Relaxed structures: Ni(001) on ZnGa2O4(001) (spinel structure)

The metal film is strained to fit the substrate, and the learned potential PET-MAD placed it. DFT then relaxed the substrate's upper half and the film's two nearest planes, with the rest of the film rigid.

The interface (32 Ga, 100 Ni, 64 O and 16 Zn atoms), relaxed in r2SCAN+rVV10:
212
Lattice="0 11.7472 0 -11.7472 0 0 0 0 25.4151" pbc="T T F"
Zn -2.971 1.386 5.5
O -8.822 5.505 5.52
Zn -8.845 7.26 5.5
O -2.948 11.378 5.52
O -5.825 3.109 5.816
O -0.064 3.116 5.792
O -11.687 5.662 5.837
O -5.949 5.655 5.812
O -11.698 8.982 5.816
O -5.938 8.989 5.792
O -5.813 11.536 5.837
O -0.075 11.529 5.812
O -8.811 3.104 6.032
O -2.947 3.091 5.965
Ga -10.335 4.307 5.982
Ga -7.298 4.307 5.978
Ga -4.499 4.455 6.044
Ga -1.386 4.456 6.042
O -2.939 5.584 6.001
O -8.821 8.965 5.965
O -2.938 8.977 6.032
Ga -4.461 10.181 5.982
Ga -1.425 10.181 5.978
Ga -10.373 10.328 6.044
Ga -7.26 10.33 6.042
O -8.812 11.458 6.001
Zn -5.89 1.45 6.826
Zn -0.024 1.449 6.78
Zn -5.898 7.323 6.78
Zn -0.017 7.323 6.826
Ga -8.805 2.901 7.93
O -10.123 4.416 7.949
Ga -2.933 5.865 7.937
Ga -2.932 8.774 7.93
O -4.25 10.29 7.949
Ga -8.807 11.738 7.937
O -10.163 1.445 7.998
O -7.507 4.427 7.955
O -4.261 4.379 7.982
O -1.622 4.367 7.987
O -4.289 7.319 7.998
O -7.495 10.241 7.987
O -10.135 10.252 7.982
O -1.633 10.301 7.955
O -7.484 1.445 8.068
O -4.246 1.422 8.074
O -1.64 1.423 8.084
Ga -2.947 2.925 8.084
O -10.119 7.296 8.074
O -7.513 7.297 8.084
O -1.61 7.319 8.068
Ga -8.82 8.798 8.084
Ga -8.821 5.813 8.22
Ga -2.947 11.687 8.22
Zn -5.874 4.405 9.057
Zn 0 4.405 9.057
Zn -5.874 10.279 9.057
Zn 0 10.279 9.057
O -8.84 2.787 9.926
O -8.831 0.114 9.952
Ga -7.348 1.435 10.02
Ga -10.328 1.473 9.951
O -2.949 5.999 9.964
Ga -4.426 7.327 9.956
Ga -1.457 7.36 10.012
O -8.797 8.649 10.039
O -2.942 8.686 9.958
O -2.948 0.139 10.132
O -2.981 2.789 10.073
O -8.829 6.009 10.101
O -5.92 5.987 10.134
Ga -7.35 7.333 10.127
Ga -10.282 7.356 10.132
O -5.84 0.083 10.229
O -0.055 0.153 10.175
Ga -4.43 1.46 10.193
Ga -1.497 1.498 10.165
O -5.877 2.774 10.208
O -0.067 2.834 10.183
O -11.732 6.031 10.178
O -5.905 8.65 10.173
O -11.693 8.706 10.19
Zn -8.894 4.327 11.143
Zn -8.747 10.276 11.143
Zn -3.013 4.439 11.213
Zn -2.893 10.234 11.233
O -10.449 1.546 11.891
O -4.558 7.25 11.899
O -7.262 1.361 11.955
O -1.304 7.435 11.952
Ga -5.903 5.761 12.066
O -7.157 7.235 12.143
O -10.402 7.383 12.119
Ga -11.712 0.033 12.155
O -4.654 1.415 12.216
O -1.298 1.521 12.173
Ga -5.972 2.887 12.229
Ga -0.03 3.029 12.178
O -7.285 4.327 12.233
Ga -0.042 5.921 12.161
Ga -5.852 8.733 12.173
Ga -11.653 8.89 12.199
Ga -5.902 11.631 12.22
O -10.487 4.483 12.28
O -1.384 4.516 12.332
O -1.218 10.308 12.316
O -10.306 10.39 12.335
O -4.654 4.362 12.383
O -7.177 10.133 12.368
O -4.513 10.146 12.357
Zn -8.918 1.159 12.883
Zn -2.969 7.505 12.866
Ni -9.583 7.236 13.925
Ni -1.632 1.714 14.123
Ni -7.345 6.722 14.104
Ni -4.55 1.379 14.213
Ni -7.844 4.415 14.16
Ni -10.162 4.963 14.241
Ni -1.627 4.965 14.309
Ni -4.049 9.652 14.286
Ni -0.861 10.486 14.34
Ni -9.53 10.767 14.286
Ni -7.453 9.329 14.379
Ni -5.261 4.792 14.454
Ni -11.174 0.71 14.633
Ni -3.295 3.338 14.618
Ni -0.201 6.806 14.632
Ni -9.522 2.495 14.732
Ni -6.447 2.683 14.73
Ni -11.695 3.312 14.704
Ni -5.461 7.858 14.685
Ni -10.919 8.89 14.704
Ni -5.894 11.173 14.725
Ni -2.85 11.591 14.664
Ni -7.794 0.779 14.803
Ni -3.563 6.431 14.808
Ni -2.032 8.378 14.775
Ni -8.553 5.827 16.11
Ni -1.1 0.242 16.288
Ni -3.017 1.568 16.281
Ni -1.576 3.37 16.341
Ni -0.083 5.194 16.32
Ni -7.201 7.701 16.324
Ni -9.101 9.074 16.262
Ni -10.989 10.564 16.321
Ni -9.485 0.587 16.375
Ni -6.139 1.049 16.419
Ni -4.832 2.994 16.377
Ni -9.903 3.954 16.442
Ni -6.718 4.414 16.366
Ni -3.389 4.83 16.428
Ni -5.308 6.247 16.401
Ni -1.897 6.647 16.395
Ni -10.418 7.134 16.368
Ni -3.801 8.152 16.382
Ni -5.716 9.506 16.373
Ni -2.407 10.033 16.39
Ni -7.637 10.856 16.369
Ni -4.312 11.372 16.424
Ni -11.348 2.031 16.523
Ni -8.045 2.496 16.467
Ni -0.543 8.598 16.496
Ni -11.137 0.371 18.214
Ni -7.847 0.841 18.214
Ni -4.558 1.311 18.214
Ni -1.269 1.78 18.214
Ni -9.727 2.25 18.214
Ni -6.438 2.72 18.214
Ni -3.149 3.19 18.214
Ni -11.607 3.66 18.214
Ni -8.317 4.13 18.214
Ni -5.028 4.6 18.214
Ni -1.739 5.07 18.214
Ni -10.197 5.54 18.214
Ni -6.908 6.009 18.214
Ni -3.618 6.479 18.214
Ni -0.329 6.949 18.214
Ni -8.787 7.419 18.214
Ni -5.498 7.889 18.214
Ni -2.209 8.359 18.214
Ni -10.667 8.829 18.214
Ni -7.378 9.299 18.214
Ni -4.088 9.769 18.214
Ni -0.799 10.239 18.214
Ni -9.257 10.708 18.214
Ni -5.968 11.178 18.214
Ni -2.679 11.648 18.214
Ni -1.034 0.136 19.947
Ni -9.492 0.606 19.947
Ni -6.203 1.076 19.947
Ni -2.914 1.545 19.947
Ni -11.372 2.015 19.947
Ni -8.082 2.485 19.947
Ni -4.793 2.955 19.947
Ni -1.504 3.425 19.947
Ni -9.962 3.895 19.947
Ni -6.673 4.365 19.947
Ni -3.383 4.835 19.947
Ni -0.094 5.305 19.947
Ni -8.552 5.774 19.947
Ni -5.263 6.244 19.947
Ni -1.974 6.714 19.947
Ni -10.432 7.184 19.947
Ni -7.143 7.654 19.947
Ni -3.853 8.124 19.947
Ni -0.564 8.594 19.947
Ni -9.022 9.064 19.947
Ni -5.733 9.534 19.947
Ni -2.444 10.004 19.947
Ni -10.902 10.473 19.947
Ni -7.612 10.943 19.947
Ni -4.323 11.413 19.947

The substrate's slab alone (32 Ga, 64 O and 16 Zn atoms), relaxed in r2SCAN+rVV10:
112
Lattice="0 11.7472 0 -11.7472 0 0 0 0 25.4151" pbc="T T F"
Zn -2.971 1.386 5.5
O -8.822 5.505 5.52
Zn -8.845 7.26 5.5
O -2.948 11.378 5.52
O -5.825 3.109 5.816
O -0.064 3.116 5.792
O -11.687 5.662 5.837
O -5.949 5.655 5.812
O -11.698 8.982 5.816
O -5.938 8.989 5.792
O -5.813 11.536 5.837
O -0.075 11.529 5.812
O -8.811 3.104 6.032
O -2.947 3.091 5.965
Ga -10.335 4.307 5.982
Ga -7.298 4.307 5.978
Ga -4.499 4.455 6.044
Ga -1.386 4.456 6.042
O -2.939 5.584 6.001
O -8.821 8.965 5.965
O -2.938 8.977 6.032
Ga -4.461 10.181 5.982
Ga -1.425 10.181 5.978
Ga -10.373 10.328 6.044
Ga -7.26 10.33 6.042
O -8.812 11.458 6.001
Zn -5.89 1.45 6.826
Zn -0.024 1.449 6.78
Zn -5.898 7.323 6.78
Zn -0.017 7.323 6.826
Ga -8.805 2.901 7.93
O -10.123 4.416 7.949
Ga -2.933 5.865 7.937
Ga -2.932 8.774 7.93
O -4.25 10.29 7.949
Ga -8.807 11.738 7.937
O -10.163 1.445 7.998
O -7.507 4.427 7.955
O -4.261 4.379 7.982
O -1.622 4.367 7.987
O -4.289 7.319 7.998
O -7.495 10.241 7.987
O -10.135 10.252 7.982
O -1.633 10.301 7.955
O -7.484 1.445 8.068
O -4.246 1.422 8.074
O -1.64 1.423 8.084
Ga -2.947 2.925 8.084
O -10.119 7.296 8.074
O -7.513 7.297 8.084
O -1.61 7.319 8.068
Ga -8.82 8.798 8.084
Ga -8.821 5.813 8.22
Ga -2.947 11.687 8.22
Zn -5.874 4.405 9.057
Zn 0 4.405 9.057
Zn -5.874 10.279 9.057
Zn 0 10.279 9.057
Ga -10.322 1.459 9.938
Ga -4.449 7.332 9.938
O -8.831 0.16 10.042
Ga -7.332 1.459 9.998
O -8.831 2.764 10.029
O -2.951 2.797 10.042
O -2.957 6.034 10.038
Ga -1.459 7.333 9.998
O -2.957 8.639 10.029
O -8.825 8.669 10.042
O -5.892 0.148 10.137
O -2.951 0.116 10.111
O -11.746 0.151 10.134
O -11.733 2.778 10.129
O -5.904 2.78 10.133
O -8.825 5.988 10.111
O -5.872 6.024 10.134
O -0.021 6.022 10.138
O -5.861 8.651 10.129
O -0.031 8.654 10.132
Ga -4.4 1.473 10.174
Ga -1.497 1.474 10.168
Ga -10.274 7.345 10.174
Ga -7.371 7.346 10.168
Zn -8.823 4.377 11.328
Zn -2.949 4.39 11.278
Zn -8.823 10.259 11.279
Zn -2.949 10.254 11.323
O -4.643 1.467 12.098
O -1.267 1.469 12.086
Ga -5.801 3.007 12.084
Ga -0.092 2.999 12.084
Ga -11.678 5.794 12.082
Ga -5.964 5.801 12.081
O -10.518 7.34 12.098
O -7.141 7.34 12.085
Ga -11.676 8.88 12.083
Ga -5.966 8.869 12.083
Ga -5.801 11.665 12.08
Ga -0.092 11.674 12.081
O -7.107 1.455 12.245
O -1.236 7.336 12.247
O -10.561 1.452 12.287
O -10.49 4.33 12.306
O -7.152 4.333 12.303
O -4.606 4.466 12.281
O -1.288 4.465 12.279
O -4.686 7.33 12.288
O -4.614 10.202 12.307
O -1.281 10.208 12.303
O -10.482 10.336 12.28
O -7.161 10.335 12.278
Zn -8.831 1.405 12.577
Zn -2.96 7.315 12.578

The strained film alone (100 Ni atoms), relaxed in r2SCAN+rVV10:
100
Lattice="0 11.7472 0 -11.7472 0 0 0 0 25.4151" pbc="T T F"
Ni -1.866 2.166 14.399
Ni -3.755 3.657 14.364
Ni -5.642 5.017 14.354
Ni -7.303 6.52 14.374
Ni -9.281 7.454 14.414
Ni -11.352 0.641 14.568
Ni -7.792 0.846 14.616
Ni -4.447 1.373 14.609
Ni -9.617 2.306 14.602
Ni -6.302 2.767 14.609
Ni -11.636 3.431 14.618
Ni -8.126 4.242 14.571
Ni -1.722 4.886 14.6
Ni -10.215 5.348 14.572
Ni -3.612 6.301 14.602
Ni -0.272 6.892 14.607
Ni -5.43 7.821 14.608
Ni -2.184 8.323 14.613
Ni -10.831 8.983 14.589
Ni -7.441 9.168 14.589
Ni -4.063 9.759 14.621
Ni -0.846 10.338 14.616
Ni -9.334 10.787 14.599
Ni -5.949 11.155 14.609
Ni -2.648 11.695 14.627
Ni -9.479 0.63 16.347
Ni -0.072 5.24 16.349
Ni -8.567 5.807 16.331
Ni -1.936 6.671 16.337
Ni -9.077 9.065 16.326
Ni -5.717 9.511 16.347
Ni -7.615 10.919 16.343
Ni -1.06 0.184 16.39
Ni -6.175 1.06 16.359
Ni -2.938 1.552 16.416
Ni -11.354 2.022 16.439
Ni -8.029 2.491 16.357
Ni -4.796 2.972 16.41
Ni -1.512 3.393 16.415
Ni -9.909 3.877 16.383
Ni -6.67 4.393 16.414
Ni -3.379 4.823 16.411
Ni -5.269 6.249 16.381
Ni -10.47 7.166 16.408
Ni -7.159 7.671 16.413
Ni -3.817 8.096 16.364
Ni -0.578 8.6 16.38
Ni -2.442 10.003 16.387
Ni -10.937 10.538 16.369
Ni -4.318 11.402 16.366
Ni -11.137 0.371 18.214
Ni -7.847 0.841 18.214
Ni -4.558 1.311 18.214
Ni -1.269 1.78 18.214
Ni -9.727 2.25 18.214
Ni -6.438 2.72 18.214
Ni -3.149 3.19 18.214
Ni -11.607 3.66 18.214
Ni -8.317 4.13 18.214
Ni -5.028 4.6 18.214
Ni -1.739 5.07 18.214
Ni -10.197 5.54 18.214
Ni -6.908 6.009 18.214
Ni -3.618 6.479 18.214
Ni -0.329 6.949 18.214
Ni -8.787 7.419 18.214
Ni -5.498 7.889 18.214
Ni -2.209 8.359 18.214
Ni -10.667 8.829 18.214
Ni -7.378 9.299 18.214
Ni -4.088 9.769 18.214
Ni -0.799 10.239 18.214
Ni -9.257 10.708 18.214
Ni -5.968 11.178 18.214
Ni -2.679 11.648 18.214
Ni -1.034 0.136 19.947
Ni -9.492 0.606 19.947
Ni -6.203 1.076 19.947
Ni -2.914 1.545 19.947
Ni -11.372 2.015 19.947
Ni -8.082 2.485 19.947
Ni -4.793 2.955 19.947
Ni -1.504 3.425 19.947
Ni -9.962 3.895 19.947
Ni -6.673 4.365 19.947
Ni -3.383 4.835 19.947
Ni -0.094 5.305 19.947
Ni -8.552 5.774 19.947
Ni -5.263 6.244 19.947
Ni -1.974 6.714 19.947
Ni -10.432 7.184 19.947
Ni -7.143 7.654 19.947
Ni -3.853 8.124 19.947
Ni -0.564 8.594 19.947
Ni -9.022 9.064 19.947
Ni -5.733 9.534 19.947
Ni -2.444 10.004 19.947
Ni -10.902 10.473 19.947
Ni -7.612 10.943 19.947
Ni -4.323 11.413 19.947

The substrate's slab alone (32 Ga, 64 O and 16 Zn atoms), relaxed in r2SCAN+rVV10:
112
Lattice="0 11.7472 0 -11.7472 0 0 0 0 25.4151" pbc="T T F"
Zn -2.971 1.386 5.5
O -8.822 5.505 5.52
Zn -8.845 7.26 5.5
O -2.948 11.378 5.52
O -5.825 3.109 5.816
O -0.064 3.116 5.792
O -11.687 5.662 5.837
O -5.949 5.655 5.812
O -11.698 8.982 5.816
O -5.938 8.989 5.792
O -5.813 11.536 5.837
O -0.075 11.529 5.812
O -8.811 3.104 6.032
O -2.947 3.091 5.965
Ga -10.335 4.307 5.982
Ga -7.298 4.307 5.978
Ga -4.499 4.455 6.044
Ga -1.386 4.456 6.042
O -2.939 5.584 6.001
O -8.821 8.965 5.965
O -2.938 8.977 6.032
Ga -4.461 10.181 5.982
Ga -1.425 10.181 5.978
Ga -10.373 10.328 6.044
Ga -7.26 10.33 6.042
O -8.812 11.458 6.001
Zn -5.89 1.45 6.826
Zn -0.024 1.449 6.78
Zn -5.898 7.323 6.78
Zn -0.017 7.323 6.826
Ga -8.805 2.901 7.93
O -10.123 4.416 7.949
Ga -2.933 5.865 7.937
Ga -2.932 8.774 7.93
O -4.25 10.29 7.949
Ga -8.807 11.738 7.937
O -10.163 1.445 7.998
O -7.507 4.427 7.955
O -4.261 4.379 7.982
O -1.622 4.367 7.987
O -4.289 7.319 7.998
O -7.495 10.241 7.987
O -10.135 10.252 7.982
O -1.633 10.301 7.955
O -7.484 1.445 8.068
O -4.246 1.422 8.074
O -1.64 1.423 8.084
Ga -2.947 2.925 8.084
O -10.119 7.296 8.074
O -7.513 7.297 8.084
O -1.61 7.319 8.068
Ga -8.82 8.798 8.084
Ga -8.821 5.813 8.22
Ga -2.947 11.687 8.22
Zn -5.874 4.405 9.057
Zn 0 4.405 9.057
Zn -5.874 10.279 9.057
Zn 0 10.279 9.057
Ga -10.339 1.458 9.888
Ga -4.466 7.332 9.888
O -8.857 0.159 10.035
Ga -7.355 1.458 10.025
O -8.856 2.765 10.025
O -2.961 2.795 10.041
O -2.983 6.033 10.035
Ga -1.482 7.332 10.025
O -2.982 8.639 10.025
O -8.834 8.669 10.041
O -5.9 0.145 10.128
O -2.96 0.116 10.11
O -5.912 2.783 10.123
O -8.834 5.989 10.11
O -0.027 6.018 10.128
O -0.038 8.656 10.123
O -11.736 0.156 10.162
Ga -4.414 1.472 10.172
Ga -1.505 1.473 10.179
O -11.725 2.772 10.156
O -5.862 6.029 10.162
Ga -10.288 7.346 10.172
Ga -7.378 7.347 10.179
O -5.851 8.645 10.156
Zn -8.83 4.381 11.328
Zn -2.956 4.388 11.283
Zn -8.829 10.262 11.283
Zn -2.956 10.255 11.328
O -7.189 1.458 12.142
O -4.695 1.466 12.107
O -1.302 1.467 12.076
Ga -5.823 3.019 12.067
Ga -0.098 2.98 12.132
Ga -11.698 5.779 12.065
Ga -5.972 5.818 12.128
O -10.569 7.34 12.107
O -7.176 7.341 12.076
O -1.316 7.332 12.142
Ga -11.697 8.893 12.067
Ga -5.971 8.853 12.132
Ga -5.824 11.653 12.065
Ga -0.098 11.692 12.128
O -10.497 4.33 12.296
O -7.164 4.341 12.317
O -4.616 4.465 12.272
O -1.296 4.454 12.293
O -4.623 10.203 12.296
O -1.29 10.215 12.317
O -10.49 10.339 12.272
O -7.17 10.327 12.293
Zn -8.894 1.433 12.61
O -10.65 1.456 12.596
O -4.776 7.33 12.596
Zn -3.021 7.306 12.61

The strained film alone (100 Ni atoms), relaxed in r2SCAN+rVV10:
100
Lattice="0 11.7472 0 -11.7472 0 0 0 0 25.4151" pbc="T T F"
Ni -3.138 0.125 14.665
Ni -11.596 0.595 14.665
Ni -8.307 1.065 14.665
Ni -5.018 1.535 14.665
Ni -1.729 2.005 14.665
Ni -10.187 2.475 14.665
Ni -6.897 2.945 14.665
Ni -3.608 3.414 14.665
Ni -0.319 3.884 14.665
Ni -8.777 4.354 14.665
Ni -5.488 4.824 14.665
Ni -2.199 5.294 14.665
Ni -10.657 5.764 14.665
Ni -7.367 6.234 14.665
Ni -4.078 6.704 14.665
Ni -0.789 7.174 14.665
Ni -9.247 7.643 14.665
Ni -5.958 8.113 14.665
Ni -2.668 8.583 14.665
Ni -11.127 9.053 14.665
Ni -7.837 9.523 14.665
Ni -4.548 9.993 14.665
Ni -1.259 10.463 14.665
Ni -9.717 10.933 14.665
Ni -6.428 11.403 14.665
Ni -1.494 0.36 16.43
Ni -9.952 0.83 16.43
Ni -6.663 1.3 16.43
Ni -3.373 1.77 16.43
Ni -0.084 2.24 16.43
Ni -8.542 2.71 16.43
Ni -5.253 3.18 16.43
Ni -1.964 3.649 16.43
Ni -10.422 4.119 16.43
Ni -7.132 4.589 16.43
Ni -3.843 5.059 16.43
Ni -0.554 5.529 16.43
Ni -9.012 5.999 16.43
Ni -5.723 6.469 16.43
Ni -2.434 6.939 16.43
Ni -10.892 7.409 16.43
Ni -7.602 7.878 16.43
Ni -4.313 8.348 16.43
Ni -1.024 8.818 16.43
Ni -9.482 9.288 16.43
Ni -6.193 9.758 16.43
Ni -2.903 10.228 16.43
Ni -11.361 10.698 16.43
Ni -8.072 11.168 16.43
Ni -4.783 11.637 16.43
Ni -3.139 0.125 18.27
Ni -11.597 0.595 18.27
Ni -8.307 1.065 18.27
Ni -5.018 1.535 18.27
Ni -1.729 2.004 18.27
Ni -10.187 2.474 18.27
Ni -6.898 2.944 18.27
Ni -3.609 3.414 18.27
Ni -0.319 3.884 18.27
Ni -8.777 4.354 18.27
Ni -5.488 4.824 18.27
Ni -2.199 5.294 18.27
Ni -10.657 5.764 18.27
Ni -7.368 6.233 18.27
Ni -4.078 6.703 18.27
Ni -0.789 7.173 18.27
Ni -9.247 7.643 18.27
Ni -5.958 8.113 18.27
Ni -2.669 8.583 18.27
Ni -11.127 9.053 18.27
Ni -7.838 9.523 18.27
Ni -4.548 9.992 18.27
Ni -1.259 10.462 18.27
Ni -9.717 10.932 18.27
Ni -6.428 11.402 18.27
Ni -1.494 0.36 20.003
Ni -9.952 0.83 20.003
Ni -6.663 1.299 20.003
Ni -3.374 1.769 20.003
Ni -0.084 2.239 20.003
Ni -8.543 2.709 20.003
Ni -5.253 3.179 20.003
Ni -1.964 3.649 20.003
Ni -10.422 4.119 20.003
Ni -7.133 4.589 20.003
Ni -3.844 5.059 20.003
Ni -0.554 5.528 20.003
Ni -9.012 5.998 20.003
Ni -5.723 6.468 20.003
Ni -2.434 6.938 20.003
Ni -10.892 7.408 20.003
Ni -7.603 7.878 20.003
Ni -4.313 8.348 20.003
Ni -1.024 8.818 20.003
Ni -9.482 9.288 20.003
Ni -6.193 9.758 20.003
Ni -2.904 10.227 20.003
Ni -11.362 10.697 20.003
Ni -8.073 11.167 20.003
Ni -4.783 11.637 20.003
